Relaxed crystal structures

NbPtSn (F-43m), relaxed in PBE:
{"group": "F-43m", "cell": {"a": 6.308}, "sites": [["Nb", "4a", 0, 0, 0], ["Sn", "4b", 0.5, 0.5, 0.5], ["Pt", "4c", 0.25, 0.25, 0.25]]}

NbPtAl2 (Fm-3m), relaxed in PBE:
{"group": "Fm-3m", "cell": {"a": 6.301}, "sites": [["Nb", "4a", 0, 0, 0], ["Pt", "4b", 0.5, 0.5, 0.5], ["Al", "8c", 0.25, 0.25, 0.25]]}

NbPt3 (I4/mmm), relaxed in PBE:
{"group": "I4/mmm", "cell": {"a": 3.964, "c": 8.111}, "sites": [["Nb", "2a", 0, 0, 0], ["Pt", "2b", 0, 0, 0.5], ["Pt", "4d", 0, 0.5, 0.25]]}

NbPt3 (Pmmn), relaxed in PBE:
{"group": "Pmmn", "origin": 2, "cell": {"a": 5.604, "b": 4.612, "c": 4.932}, "sites": [["Nb", "2a", 0.25, 0.25, 0.6588], ["Pt", "2b", 0.25, 0.75, 0.3408], ["Pt", "4f", -0.0001, 0.25, 0.1653]]}
